Relaxed point defects in CuLiP2S6 (P42/m)

Each is one defect in a periodic cell, named by the atoms that it adds and removes. Nearby atoms may have rearranged, and its site needn't be the most stable one. Unless it was free, the lattice is the bulk crystal's, which may come from another functional.

One S vacancy (Cu8Li8P16S47, charge -2), relaxed in r2SCAN:
79
Lattice="10.8556 0 0 0 10.8556 0 0 0 15.0997" pbc="T T T"
S 6.589 1.716 0.001
S 10.149 3.408 -0.001
S 4.155 3.679 0
S 1.12 7.08 0.002
S 6.556 7.081 0
S 4.275 9.221 0
S 9.728 9.248 -0.002
P 5.388 2.711 1.433
P 5.416 8.15 1.428
P 10.841 8.152 1.433
P 0.393 2.385 1.51
S 6.543 4.021 2.421
S 4.215 6.89 2.418
S 9.649 6.885 2.426
S 6.612 9.414 2.419
S 4.251 1.423 2.462
S 1.151 9.409 2.461
S 9.68 1.462 2.577
S 1.203 3.981 2.62
Li 8.174 2.776 3.716
Li 2.727 2.74 3.805
Cu 5.387 5.459 3.773
Cu 10.84 5.457 3.779
Li 2.702 8.168 3.769
Li 8.153 8.161 3.767
Cu 5.439 10.839 3.78
Cu 10.749 10.798 3.824
S 1.479 1.094 5.071
S 6.908 1.174 5.068
S 9.355 4.34 5.116
S 1.426 6.671 5.129
S 6.807 6.679 5.099
S 4.039 9.63 5.133
S 3.986 4.293 5.157
S 9.409 9.598 5.219
P 2.699 5.49 6.119
P 8.072 5.497 6.119
P 2.747 10.823 6.113
P 8.127 10.844 6.123
S 3.801 1.127 7.548
S 1.634 4.344 7.548
S 3.762 6.637 7.548
S 1.691 9.675 7.547
S 9.168 1.157 7.552
S 6.994 4.36 7.552
S 9.108 6.664 7.554
S 6.996 9.764 7.551
P 2.7 5.489 8.976
P 8.074 5.495 8.988
P 2.749 10.821 8.981
P 8.128 10.842 8.98
S 3.987 4.291 9.938
S 9.411 9.595 9.882
S 1.482 1.09 10.026
S 6.909 1.171 10.037
S 9.357 4.335 9.986
S 1.428 6.668 9.969
S 6.809 6.675 10.01
S 4.041 9.627 9.96
Li 2.73 2.739 11.291
Cu 5.377 5.458 11.328
Cu 10.84 5.454 11.322
Li 2.703 8.169 11.328
Li 8.153 8.163 11.336
Cu 5.431 10.838 11.319
Cu 10.752 10.797 11.274
Li 8.174 2.775 11.387
S 9.687 1.464 12.52
S 1.209 3.983 12.48
S 4.246 1.419 12.642
S 1.155 9.41 12.64
S 6.536 4.017 12.676
S 4.211 6.891 12.684
S 9.652 6.886 12.673
S 6.607 9.414 12.68
P 0.401 2.385 13.59
P 5.384 2.709 13.668
P 5.413 8.151 13.672
P 10.843 8.153 13.667

One S vacancy (Cu8Li8P16S47, charge -1, atomic moments summing to 0.7 μB), loosely relaxed in r2SCAN:
79
Lattice="10.8556 0 0 0 10.8556 0 0 0 15.0997" pbc="T T T"
S 6.567 1.658 0
S 4.192 3.682 -0.001
S 1.134 7.064 0.001
S 6.578 7.081 -0.001
S 4.294 9.191 0
S 9.744 9.216 -0.001
P 0.133 2.639 1.341
P 5.397 2.685 1.432
P 0.002 8.13 1.437
P 5.435 8.134 1.437
S 9.682 1.42 2.39
S 6.568 3.981 2.419
S 4.24 6.866 2.428
S 9.653 6.871 2.429
S 6.616 9.406 2.438
S 4.239 1.413 2.457
S 1.185 4.006 2.471
S 1.173 9.387 2.462
Cu 10.792 0.006 3.745
Li 2.695 2.744 3.744
Li 8.201 2.721 3.686
Cu 5.406 5.419 3.773
Cu 10.854 5.448 3.768
Li 2.739 8.155 3.779
Li 8.166 8.16 3.785
Cu 5.437 10.844 3.786
S 1.462 1.142 5.064
S 6.904 1.197 5.071
S 3.983 4.248 5.134
S 9.404 4.271 5.117
S 1.447 6.629 5.107
S 6.856 6.619 5.092
S 4.021 9.659 5.149
S 9.431 9.668 5.163
P 8.146 0.021 6.114
P 2.71 5.446 6.114
P 8.122 5.444 6.113
P 2.721 10.854 6.111
S 1.656 9.721 7.549
S 3.752 1.165 7.551
S 9.182 1.179 7.553
S 1.641 4.317 7.55
S 7.053 4.312 7.552
S 3.762 6.594 7.55
S 9.158 6.604 7.553
S 7.053 9.768 7.55
P 8.145 0.018 8.989
P 2.712 5.444 8.986
P 8.123 5.443 8.992
P 2.722 10.852 8.989
S 4.023 9.655 9.946
S 9.43 9.664 9.938
S 1.462 1.14 10.036
S 6.903 1.192 10.032
S 3.987 4.245 9.962
S 9.405 4.268 9.986
S 1.45 6.626 9.997
S 6.857 6.618 10.012
Cu 5.401 5.42 11.328
Cu 10.852 5.448 11.332
Li 2.738 8.158 11.321
Li 8.164 8.16 11.318
Cu 5.43 10.843 11.314
Cu 10.791 0.004 11.352
Li 2.697 2.744 11.352
Li 8.197 2.723 11.411
S 4.235 1.411 12.644
S 1.186 4.006 12.627
S 1.174 9.39 12.64
S 9.681 1.423 12.702
S 6.564 3.98 12.678
S 4.237 6.867 12.672
S 9.654 6.872 12.671
S 6.613 9.406 12.661
P 5.395 2.685 13.667
P 0.003 8.132 13.663
P 5.432 8.135 13.662
P 0.132 2.639 13.753
S 9.775 3.738 15.097

One Li vacancy (Cu8Li7P16S48, charge -1), loosely relaxed in r2SCAN:
79
Lattice="10.8556 0 0 0 10.8556 0 0 0 15.0997" pbc="T T T"
S 6.554 1.646 0.018
S 1.161 1.685 0.019
S 4.272 3.749 0.018
S 9.732 3.787 0.017
S 1.15 7.079 -0.001
S 6.561 7.095 0.004
S 9.721 9.191 0.002
P 0.008 8.131 1.444
P 5.418 8.151 1.445
P 0.019 2.722 1.49
P 5.411 2.707 1.49
S 9.641 1.412 2.399
S 6.642 4.015 2.404
S 9.685 6.848 2.437
S 4.249 6.874 2.444
S 1.175 9.406 2.447
S 6.596 9.433 2.44
S 4.214 1.57 2.564
S 1.214 3.856 2.571
Li 8.141 2.71 3.745
Cu 0.015 0.046 3.78
Cu 5.388 0.021 3.765
Cu 0.041 5.41 3.765
Cu 5.411 5.383 3.78
Li 2.712 8.138 3.803
Li 8.14 8.139 3.776
S 1.564 1.214 4.986
S 3.854 4.214 4.978
S 6.872 1.18 5.107
S 9.403 4.251 5.102
S 1.41 6.637 5.144
S 6.845 6.595 5.112
S 4.011 9.648 5.137
S 9.427 9.692 5.108
P 2.705 0.019 6.06
P 8.147 0.011 6.109
P 2.72 5.41 6.059
P 8.128 5.418 6.107
S 3.746 1.158 7.531
S 1.683 4.266 7.528
S 3.787 6.555 7.529
S 9.187 6.561 7.548
S 1.644 9.726 7.531
S 7.091 9.72 7.549
S 9.207 1.148 7.555
S 7.076 4.277 7.554
P 2.705 0.003 8.95
P 2.724 5.423 8.946
P 8.148 0.004 8.984
P 8.134 5.422 8.984
S 1.444 1.18 9.984
S 6.876 1.181 9.993
S 3.984 4.247 9.983
S 9.409 4.246 9.991
S 1.444 6.603 9.958
S 6.865 6.605 9.991
S 3.984 9.678 9.961
S 9.417 9.677 9.991
Cu 0 0.013 11.332
Cu 5.413 0.002 11.318
Li 2.714 2.715 11.32
Li 8.142 2.715 11.349
Cu 0.012 5.427 11.317
Cu 5.421 5.418 11.33
Li 2.712 8.142 11.295
Li 8.14 8.142 11.325
S 4.247 1.448 12.661
S 9.682 1.448 12.685
S 1.183 3.985 12.661
S 6.601 3.984 12.681
S 4.244 6.878 12.657
S 9.679 6.868 12.658
S 1.181 9.407 12.656
S 6.602 9.417 12.658
P 0.007 2.725 13.698
P 5.423 2.708 13.697
P 0.004 8.136 13.667
P 5.42 8.149 13.667
S 4.279 9.208 15.098

One Cu vacancy (Cu7Li8P16S48, charge -1), loosely relaxed in r2SCAN:
79
Lattice="10.8556 0 0 0 10.8556 0 0 0 15.0997" pbc="T T T"
S 6.579 1.66 0.019
S 4.286 3.766 0.025
S 6.572 7.092 0.028
S 4.277 9.193 0.02
P 0.019 2.767 1.435
P 10.839 8.087 1.437
P 5.422 2.697 1.464
P 5.434 8.156 1.466
S 1.25 4.078 2.345
S 9.61 6.775 2.348
S 4.235 1.428 2.455
S 9.846 1.507 2.517
S 6.613 3.96 2.463
S 4.243 6.89 2.463
S 1.014 9.347 2.515
S 6.619 9.425 2.461
Cu 0.004 5.424 3.73
Cu 5.427 0.001 3.815
Li 8.155 2.628 3.779
Li 2.634 2.698 3.766
Cu 5.433 5.428 3.775
Li 2.705 8.22 3.783
Li 8.219 8.151 3.769
S 1.505 1.023 5.043
S 9.347 9.842 5.029
S 3.964 4.242 5.084
S 9.424 4.237 5.087
S 1.426 6.616 5.093
S 6.892 6.613 5.09
S 6.773 1.249 5.201
S 4.074 9.612 5.197
P 8.086 0.018 6.109
P 2.698 5.431 6.084
P 8.158 5.421 6.086
P 2.765 10.84 6.117
S 1.664 4.273 7.532
S 7.091 4.28 7.522
S 3.763 6.568 7.523
S 9.199 6.575 7.531
S 3.819 1.133 7.588
S 9.159 1.138 7.571
S 1.691 9.712 7.571
S 7.043 9.722 7.585
P 8.109 0.005 8.994
P 2.716 5.424 8.961
P 8.142 5.424 8.957
P 2.747 10.846 8.99
S 1.472 1.167 10.005
S 6.855 1.194 10.023
S 9.411 4.239 9.959
S 3.993 4.252 9.972
S 1.444 6.609 9.96
S 6.867 6.598 9.968
S 3.998 9.658 10.023
S 9.387 9.683 10.004
Li 2.73 2.713 11.32
Li 8.141 2.727 11.327
Cu 5.429 5.428 11.326
Cu 10.852 5.426 11.295
Li 2.713 8.123 11.327
Li 8.123 8.144 11.32
Cu 10.854 10.854 11.325
Cu 5.425 10.855 11.355
S 9.685 1.47 12.644
S 1.196 3.999 12.624
S 9.655 6.857 12.624
S 1.17 9.383 12.642
S 4.244 1.447 12.689
S 6.604 3.991 12.679
S 4.255 6.864 12.68
S 6.611 9.413 12.691
P 0.008 2.746 13.654
P 5.43 2.716 13.69
P 5.427 8.141 13.691
P 10.846 8.108 13.653
S 1.142 1.695 15.077
S 9.723 3.812 15.06
S 1.131 7.04 15.06
S 9.714 9.158 15.076

One P vacancy (Cu8Li8P15S48, charge -3), loosely relaxed in r2SCAN:
79
Lattice="10.8556 0 0 0 10.8556 0 0 0 15.0997" pbc="T T T"
S 6.638 1.74 0.01
S 4.224 3.699 0.002
S 6.544 7.048 0.024
S 1.134 7.085 0.009
S 4.313 9.236 0.02
S 9.728 9.204 0.003
P 5.428 2.717 1.425
P 5.426 8.142 1.448
P 10.854 8.143 1.452
S 4.278 1.421 2.44
S 6.573 4.015 2.445
S 9.727 6.833 2.463
S 4.205 6.912 2.454
S 6.645 9.373 2.456
S 1.122 9.451 2.469
S 10.155 1.926 2.689
S 0.676 3.503 2.679
Li 2.606 2.699 3.651
Li 8.232 2.732 3.668
Cu 10.816 0.14 3.837
Cu 0.039 5.286 3.841
Cu 5.381 5.438 3.774
Li 8.171 8.06 3.796
Li 2.676 8.218 3.796
Cu 5.47 10.852 3.769
S 3.93 4.207 5.047
S 1.56 1.113 5.144
S 6.91 1.224 5.056
S 9.285 4.322 5.145
S 1.428 6.602 5.086
S 6.749 6.663 5.15
S 4.097 9.623 5.139
S 9.414 9.686 5.081
P 8.153 0.029 6.075
P 2.692 5.4 6.073
P 2.835 10.831 6.145
P 8.015 5.459 6.154
S 9.217 1.162 7.516
S 1.634 4.264 7.516
S 3.777 6.514 7.507
S 7.072 9.77 7.51
S 3.918 1.096 7.616
S 6.939 4.332 7.626
S 9.07 6.609 7.575
S 1.786 9.677 7.569
P 2.667 5.431 8.962
P 8.038 5.467 9.038
P 2.824 10.817 9.031
P 8.191 10.847 8.963
S 1.391 6.668 9.88
S 9.469 9.599 9.866
S 1.524 1.084 10.037
S 6.97 1.169 10.02
S 3.899 4.255 10.008
S 9.341 4.341 10.039
S 6.78 6.682 10.037
S 4.083 9.601 10.027
Cu 0.024 5.478 11.322
Cu 5.317 5.466 11.317
Li 2.684 8.112 11.301
Li 8.183 8.171 11.308
Cu 5.536 10.816 11.319
Cu 10.835 10.785 11.297
Li 2.667 2.632 11.495
Li 8.208 2.796 11.511
S 9.701 1.41 12.504
S 1.17 3.995 12.517
S 1.201 9.375 12.644
S 4.345 1.371 12.659
S 6.511 4.053 12.651
S 4.2 6.897 12.715
S 9.663 6.904 12.652
S 6.659 9.384 12.714
P 5.429 2.715 13.661
P 0.004 8.143 13.657
P 5.429 8.141 13.686
P 0.004 2.7 13.751
S 1.316 1.586 14.703
S 9.536 3.826 14.674

One P vacancy (Cu8Li8P15S48, charge -2, atomic moments summing to 0.7 μB), loosely relaxed in r2SCAN:
79
Lattice="10.8556 0 0 0 10.8556 0 0 0 15.0997" pbc="T T T"
S 1.139 7.086 0.015
S 6.545 7.053 0.02
S 4.312 9.232 0.015
S 9.722 9.201 0.008
P 5.424 2.716 1.402
P 5.427 8.143 1.443
P 10.854 8.143 1.439
S 4.282 1.408 2.413
S 6.566 4.023 2.414
S 9.689 6.854 2.447
S 4.211 6.906 2.451
S 1.158 9.429 2.454
S 6.641 9.38 2.452
S 10.155 1.969 2.715
S 0.685 3.463 2.709
Cu 0.028 0.114 3.736
Li 2.67 2.659 3.67
Li 8.17 2.77 3.677
Cu 10.82 5.319 3.735
Cu 5.472 0.001 3.769
Cu 5.38 5.432 3.772
Li 8.163 8.1 3.805
Li 2.685 8.18 3.805
S 1.426 6.533 5.04
S 9.417 9.755 5.036
S 6.885 1.247 5.071
S 3.956 4.186 5.064
S 6.768 6.66 5.137
S 4.08 9.625 5.13
S 1.554 1.123 5.153
S 9.292 4.308 5.152
P 8.153 0.061 6.074
P 2.692 5.369 6.072
P 2.822 10.816 6.149
P 8.026 5.469 6.155
S 9.221 1.183 7.52
S 1.631 4.246 7.521
S 3.752 6.518 7.495
S 7.096 9.769 7.498
S 3.881 1.092 7.596
S 6.972 4.336 7.602
S 9.091 6.617 7.576
S 1.764 9.666 7.572
P 8.196 0.002 8.96
P 2.664 5.423 8.959
P 8.062 5.472 9.036
P 2.799 10.81 9.03
S 1.389 6.648 9.897
S 9.476 9.625 9.883
S 1.508 1.091 10.034
S 6.965 1.17 10.015
S 3.907 4.255 10.001
S 9.354 4.331 10.033
S 6.794 6.676 10.027
S 4.071 9.606 10.016
Cu 0.031 5.458 11.342
Cu 5.329 5.466 11.314
Li 2.684 8.114 11.304
Li 8.185 8.171 11.309
Cu 5.526 10.818 11.313
Cu 10.83 10.806 11.332
Li 2.659 2.658 11.482
Li 8.216 2.776 11.506
S 4.325 1.38 12.64
S 9.707 1.412 12.59
S 1.163 3.996 12.595
S 6.526 4.043 12.639
S 4.203 6.894 12.706
S 9.666 6.892 12.663
S 1.199 9.383 12.658
S 6.654 9.387 12.704
P 5.424 2.713 13.639
P 0.004 8.14 13.658
P 5.429 8.141 13.681
P 0.007 2.7 13.808
S 1.302 1.59 14.805
S 9.559 3.817 14.791
S 6.622 1.725 15.086
S 4.228 3.706 15.08

One interstitial S atom (Cu8Li8P16S49, charge -2), loosely relaxed in r2SCAN:
81
Lattice="10.8556 0 0 0 10.8556 0 0 0 15.0997" pbc="T T T"
S 6.602 1.765 0.002
S 4.153 9.205 0.015
S 4.195 3.686 0.144
P 10.676 7.938 1.416
P 5.337 8.136 1.408
P 5.74 3.018 1.467
P 0.85 2.125 1.715
S 2.45 1.007 2.092
S 6.904 4.544 2.057
S 1.273 4.045 2.301
S 6.624 9.386 2.329
S 0.995 9.244 2.36
S 9.931 1.425 2.482
S 9.511 6.698 2.464
S 4.181 6.944 2.509
S 5.236 1.98 3.076
Li 8.158 2.849 3.429
Li 2.776 2.717 3.686
Cu 10.822 5.276 3.714
Cu 5.541 5.515 3.68
Li 8.19 8.186 3.785
Li 2.613 8.253 3.769
Cu 5.621 10.656 3.88
Cu 10.824 10.708 3.888
S 4.073 4.295 5.025
S 1.441 6.557 5.011
S 7.201 0.999 5.085
S 9.37 4.189 5.092
S 6.893 6.657 5.134
S 3.954 9.734 5.103
S 1.36 1.197 5.308
S 9.614 9.432 5.321
P 2.761 5.44 6.018
P 8.141 5.412 6.093
P 2.702 0.042 6.185
P 8.347 10.695 6.221
S 1.717 4.263 7.439
S 7.06 4.268 7.509
S 3.791 6.585 7.485
S 3.834 1.115 7.628
S 9.206 6.52 7.553
S 1.747 9.653 7.616
S 7.149 9.665 7.63
S 9.321 1.046 7.669
P 2.677 5.464 8.893
P 8.087 5.418 8.97
P 2.747 10.835 9.054
P 8.152 10.843 9.076
S 1.347 6.668 9.789
S 6.775 6.627 9.904
S 1.443 1.133 10.038
S 6.83 1.203 9.972
S 3.887 4.291 9.972
S 9.311 4.259 10.028
S 3.989 9.654 10.092
S 9.356 9.667 10.15
Cu 0.001 5.484 11.21
Cu 5.311 5.501 11.276
Li 2.503 8.188 11.292
Li 7.961 8.155 11.327
Cu 5.428 0.044 11.373
Cu 10.819 0.045 11.437
Li 2.61 2.756 11.402
Li 7.966 2.815 11.405
S 9.576 1.597 12.516
S 9.609 6.932 12.479
S 1.109 4.101 12.578
S 4.129 6.981 12.565
S 4.21 1.465 12.703
S 6.417 4.11 12.701
S 6.56 9.465 12.749
S 1.106 9.429 12.783
P 10.729 8.097 13.645
P 5.298 8.19 13.649
P 5.339 2.766 13.726
P 10.561 3.012 13.661
S 1.018 1.774 14.761
S 9.39 4.073 14.765
S 0.949 6.923 15.043
S 6.367 7.015 15.038
S 9.511 9.018 15.095

One interstitial Li atom (Cu8Li9P16S48, charge +1), loosely relaxed in r2SCAN:
81
Lattice="10.8556 0 0 0 10.8556 0 0 0 15.0997" pbc="T T T"
Li 3.621 0.808 -0.001
S 6.597 1.681 0
S 4.29 3.776 -0.001
S 1.124 7.077 -0.001
S 6.541 7.088 0
S 4.17 9.097 0
S 9.704 9.186 0
P 5.483 2.771 1.444
P 0 8.143 1.436
P 10.841 2.699 1.455
P 5.407 8.125 1.456
S 4.274 1.455 2.403
S 1.202 3.968 2.408
S 1.194 9.43 2.419
S 6.586 9.441 2.393
S 9.661 1.444 2.467
S 6.63 4.024 2.464
S 4.244 6.86 2.474
S 9.688 6.878 2.458
Li 2.7 2.71 3.804
Li 8.149 2.712 3.826
Cu 0.023 5.413 3.762
Cu 5.433 5.445 3.822
Li 2.693 8.147 3.794
Li 8.128 8.159 3.762
Cu 0.005 10.845 3.78
Cu 5.425 10.843 3.779
S 1.433 1.179 5.123
S 6.847 1.184 5.122
S 3.999 4.227 5.124
S 9.427 4.257 5.113
S 1.448 6.59 5.111
S 6.883 6.63 5.126
S 3.981 9.675 5.108
S 9.399 9.678 5.105
P 2.713 0 6.121
P 2.721 5.416 6.119
P 8.162 5.444 6.12
P 8.128 10.853 6.117
S 3.772 1.145 7.55
S 9.179 1.145 7.549
S 1.666 4.272 7.55
S 7.109 4.297 7.55
S 3.773 6.565 7.548
S 9.219 6.589 7.549
S 7.083 9.7 7.549
S 1.668 9.702 7.551
P 2.716 0 8.98
P 2.724 5.416 8.979
P 8.163 5.445 8.978
P 8.131 10.851 8.981
S 1.438 1.177 9.981
S 6.851 1.182 9.979
S 4.004 4.228 9.972
S 9.431 4.257 9.982
S 1.452 6.592 9.988
S 6.885 6.631 9.974
S 3.986 9.672 9.987
S 9.405 9.674 9.986
Li 2.704 2.715 11.294
Li 8.147 2.72 11.269
Cu 0.02 5.417 11.335
Cu 5.431 5.449 11.277
Li 2.693 8.153 11.305
Li 8.129 8.165 11.335
Cu 0 10.846 11.318
Cu 5.424 10.844 11.319
S 9.658 1.448 12.626
S 6.628 4.027 12.635
S 4.245 6.865 12.625
S 9.687 6.883 12.639
S 4.273 1.457 12.692
S 1.201 3.971 12.687
S 1.194 9.435 12.681
S 6.588 9.445 12.71
P 10.839 2.703 13.639
P 5.408 8.13 13.644
P 5.482 2.771 13.654
P -0.001 8.146 13.662
S 1.051 1.553 15.096
S 9.719 3.752 15.097

One interstitial Cu atom (Cu9Li8P16S48, charge +1), loosely relaxed in r2SCAN:
81
Lattice="10.8556 0 0 0 10.8556 0 0 0 15.0997" pbc="T T T"
S 1.222 1.736 -0.001
S 6.919 1.966 -0.001
S 1.135 7.084 0.001
S 6.557 7.109 0
S 4.122 9.073 -0.001
S 9.713 9.206 -0.001
P 0.051 2.76 1.443
P 5.621 2.864 1.409
P 10.84 8.131 1.433
P 5.4 8.094 1.469
S 4.362 1.38 2.079
S 9.677 1.446 2.337
S 4.207 6.82 2.445
S 9.65 6.845 2.409
S 6.561 9.401 2.423
S 1.216 3.961 2.535
S 1.153 9.392 2.468
S 6.621 3.989 2.682
Cu 5.39 0.041 3.71
Li 2.769 2.561 3.706
Cu 10.815 0.032 3.751
Li 8.236 2.622 3.845
Cu 10.838 5.448 3.78
Li 2.682 8.116 3.813
Li 8.137 8.121 3.771
Cu 5.359 5.49 3.885
S 1.386 1.205 5.119
S 6.788 1.205 5.112
S 3.925 4.196 5.103
S 9.385 4.277 5.118
S 1.406 6.598 5.145
S 3.941 9.735 5.062
S 9.346 9.718 5.09
S 6.836 6.659 5.155
P 2.667 0.023 6.112
P 8.054 0.003 6.114
P 2.655 5.372 6.122
P 8.108 5.446 6.127
S 3.721 1.164 7.55
S 9.092 1.158 7.549
S 1.588 4.233 7.548
S 7.055 4.292 7.549
S 3.745 6.484 7.549
S 1.652 9.698 7.548
S 7.019 9.693 7.549
S 9.178 6.583 7.55
P 2.668 0.019 8.985
P 8.056 0 8.984
P 2.655 5.37 8.975
P 8.108 5.446 8.972
S 6.836 6.659 9.946
S 1.389 1.201 9.982
S 6.792 1.201 9.99
S 3.925 4.194 9.993
S 9.385 4.275 9.98
S 1.406 6.596 9.953
S 3.944 9.729 10.031
S 9.349 9.713 10.004
Cu 5.356 5.489 11.213
Cu 10.811 0.03 11.346
Li 8.234 2.625 11.255
Cu 10.835 5.448 11.317
Li 2.68 8.118 11.284
Li 8.137 8.123 11.33
Cu 5.386 0.038 11.385
Li 2.77 2.56 11.394
S 6.621 3.99 12.417
S 1.214 3.961 12.561
S 1.153 9.393 12.631
S 4.206 6.822 12.653
S 9.651 6.845 12.689
S 6.558 9.402 12.676
S 9.676 1.446 12.76
S 4.362 1.378 13.015
P 5.398 8.095 13.631
P 0.051 2.76 13.654
P 5.62 2.865 13.687
P 10.84 8.132 13.667
Cu 4.261 0.394 15.097
S 9.869 3.901 15.097
S 4.552 4.011 15.097

One interstitial P atom (Cu8Li8P17S48, charge +3), loosely relaxed in r2SCAN:
81
Lattice="10.8556 0 0 0 10.8556 0 0 0 15.0997" pbc="T T T"
S 6.387 1.454 0.039
S 9.56 3.744 0.002
S 9.889 9.382 0.068
P 10.854 2.739 1.337
P 2.723 10.844 1.3
P 5.224 2.535 1.36
P 5.422 8.096 1.35
P 0.207 8.289 1.37
S 1.242 4.031 2.262
S 4.192 6.799 2.282
S 9.763 1.433 2.41
S 6.535 9.402 2.4
S 3.963 1.149 2.616
S 1.495 9.668 2.62
S 6.163 3.635 2.682
S 10.134 7.197 2.705
Li 8.155 2.647 3.701
Li 8.144 8.203 3.706
Cu 0.164 5.305 3.789
Cu 5.282 5.519 3.793
Cu 0.072 0.149 3.877
Li 2.549 2.895 3.925
Li 2.898 7.951 3.947
Cu 5.394 10.679 3.888
S 6.861 1.151 5.049
S 9.404 4.239 4.976
S 6.896 6.599 4.961
S 9.456 9.69 5.048
S 1.486 1.237 5.241
S 4.005 4.247 5.228
S 1.453 6.565 5.221
S 3.973 9.606 5.261
P 8.149 5.425 6.016
P 8.16 10.852 6.07
P 2.727 5.408 6.249
P 2.724 10.852 6.24
S 7.098 4.282 7.445
S 9.192 6.582 7.44
S 9.177 1.182 7.477
S 7.142 9.665 7.474
S 3.797 1.132 7.629
S 1.634 9.729 7.623
S 1.666 4.269 7.666
S 3.783 6.558 7.662
P 8.142 5.437 8.879
P 8.157 10.851 8.908
P 2.713 0.002 9.059
P 2.703 5.437 9.084
S 6.844 1.151 9.888
S 9.411 4.285 9.921
S 6.864 6.597 9.909
S 9.46 9.694 9.897
S 1.442 1.218 10.012
S 1.442 6.666 10.048
S 3.982 9.635 10.008
S 3.939 4.229 10.106
Li 8.045 2.763 11.183
Li 8.207 8.132 11.198
Cu 10.797 0.068 11.295
Cu 5.534 5.33 11.288
Cu 10.752 5.552 11.286
Cu 5.484 10.789 11.275
Li 2.613 2.741 11.403
Li 2.763 8.131 11.381
S 4.201 1.334 12.569
S 9.521 1.464 12.577
S 1.007 4.07 12.619
S 4.409 6.83 12.593
S 6.75 9.438 12.616
S 1.222 9.54 12.608
S 6.573 3.898 12.775
S 9.695 6.983 12.759
P 5.338 2.579 13.619
P 10.651 2.787 13.553
P 5.616 8.093 13.555
P 0.075 8.278 13.63
S 1.071 1.716 14.926
S 4.317 9.123 14.957
S 4.107 3.586 15.086
S 6.698 7.106 15.089
S 1.294 7.231 15.082

One interstitial P atom (Cu8Li8P17S48, charge +1), loosely relaxed in r2SCAN:
81
Lattice="10.8556 0 0 0 10.8556 0 0 0 15.0997" pbc="T T T"
S 4.268 3.739 0.01
S 9.71 3.792 -0.001
S 9.616 9.108 0.031
S 4.052 9.435 0.464
P 0.034 2.669 1.349
P 5.582 2.787 1.334
P 10.726 7.956 1.403
P 5.382 8.19 1.615
P 3.093 10.788 1.629
S 9.712 1.377 2.341
S 1.247 3.901 2.371
S 6.702 4.037 2.402
S 9.575 6.654 2.393
S 1.035 9.181 2.524
S 4.556 1.43 2.562
S 4.281 6.846 2.603
S 6.714 9.357 2.551
Li 8.227 2.66 3.732
Cu 0.014 5.296 3.72
Cu 10.833 10.831 3.737
Li 2.779 2.702 3.75
Cu 5.472 5.337 3.842
Li 8.241 8.034 3.845
Li 2.733 8.127 3.869
Cu 5.594 10.731 3.972
S 1.503 1.128 4.997
S 1.45 6.507 5.045
S 9.49 4.133 5.132
S 6.941 6.514 5.124
S 9.455 9.663 5.13
S 6.952 1.227 5.193
S 4.024 4.161 5.165
S 4.047 9.622 5.205
P 8.217 5.331 6.116
P 2.714 5.369 6.1
P 2.738 10.852 6.107
P 8.214 0 6.155
S 3.729 1.199 7.53
S 7.152 4.204 7.549
S 1.635 4.267 7.547
S 9.261 6.509 7.527
S 3.741 6.564 7.509
S 1.638 9.745 7.525
S 9.295 1.115 7.583
S 7.141 9.705 7.557
P 2.681 0.043 8.962
P 8.16 0.024 8.991
P 8.164 5.411 8.956
P 2.649 5.472 8.951
S 6.856 1.254 9.894
S 6.85 6.629 9.875
S 1.366 6.682 9.898
S 1.39 1.201 9.967
S 3.892 4.297 10.008
S 9.403 4.264 10.023
S 3.957 9.721 9.964
S 9.367 9.697 10.061
Cu 5.444 0.068 11.234
Cu 5.434 5.418 11.212
Cu 10.836 0.029 11.349
Li 2.621 2.744 11.31
Li 8.059 2.777 11.287
Cu 10.837 5.505 11.287
Li 2.598 8.232 11.258
Li 8.038 8.162 11.292
S 4.266 6.977 12.47
S 4.235 1.486 12.597
S 9.612 1.529 12.585
S 1.15 4.076 12.629
S 9.604 6.907 12.603
S 6.569 4.089 12.661
S 1.127 9.453 12.726
S 6.612 9.581 12.66
P 5.359 8.277 13.512
P 5.401 2.754 13.596
P 10.799 2.792 13.588
P 10.783 8.138 13.648
S 1.122 1.664 14.934
S 6.618 1.692 14.993
S 1.064 7.013 15.049
S 6.313 7.234 15.072

One interstitial P atom (Cu8Li8P17S48, charge +2, atomic moments summing to 0.6 μB), loosely relaxed in r2SCAN:
81
Lattice="10.8556 0 0 0 10.8556 0 0 0 15.0997" pbc="T T T"
S 4.079 3.569 -0.001
S 9.576 3.74 0.004
S 6.376 1.461 0.064
S 9.898 9.382 0.081
P 10.854 2.705 1.331
P 5.427 8.139 1.333
P 5.207 2.537 1.39
P 0.222 8.303 1.398
P 2.716 10.848 1.367
S 1.251 3.991 2.259
S 4.185 6.85 2.269
S 9.756 1.412 2.41
S 6.537 9.431 2.403
S 3.99 1.206 2.665
S 6.194 3.674 2.655
S 10.103 7.167 2.672
S 1.45 9.633 2.671
Li 8.151 2.64 3.686
Li 8.142 8.208 3.685
Cu 0.173 5.3 3.761
Cu 5.273 5.533 3.759
Cu 0.051 0.137 3.904
Li 2.548 2.861 3.928
Li 2.895 7.985 3.937
Cu 5.399 10.709 3.902
S 6.893 6.602 4.944
S 9.406 4.24 4.951
S 6.864 1.164 5.065
S 9.433 9.684 5.063
S 3.996 4.261 5.196
S 1.452 6.573 5.194
S 1.465 1.237 5.275
S 3.977 9.617 5.275
P 8.148 5.424 5.99
P 8.15 10.853 6.083
P 2.723 5.417 6.229
P 2.721 10.854 6.252
S 7.104 4.275 7.42
S 9.188 6.578 7.419
S 9.183 1.167 7.492
S 7.116 9.682 7.492
S 3.802 1.132 7.643
S 1.656 4.277 7.639
S 3.785 6.562 7.639
S 1.637 9.72 7.64
P 8.144 5.429 8.865
P 8.146 10.855 8.926
P 2.716 0 9.071
P 2.713 5.427 9.067
S 6.84 1.163 9.903
S 9.419 4.29 9.911
S 6.862 6.569 9.905
S 9.447 9.691 9.91
S 1.445 1.217 10.025
S 1.457 6.655 10.034
S 3.98 9.636 10.03
S 3.958 4.206 10.057
Li 8.032 2.793 11.19
Li 8.228 8.083 11.195
Cu 10.782 0.078 11.293
Cu 5.521 5.319 11.288
Cu 10.764 5.542 11.286
Cu 5.501 10.78 11.286
Li 2.635 2.747 11.403
Li 2.763 8.119 11.396
S 4.214 1.334 12.573
S 9.504 1.488 12.558
S 1.026 4.063 12.616
S 4.397 6.814 12.594
S 6.774 9.39 12.577
S 1.209 9.535 12.594
S 6.559 3.908 12.797
S 9.717 6.961 12.785
P 10.663 2.782 13.548
P 5.611 8.082 13.546
P 5.333 2.581 13.639
P 0.084 8.279 13.644
S 1.035 1.676 14.9
S 4.379 9.172 14.909
S 6.694 7.106 15.095
S 1.335 7.273 15.097
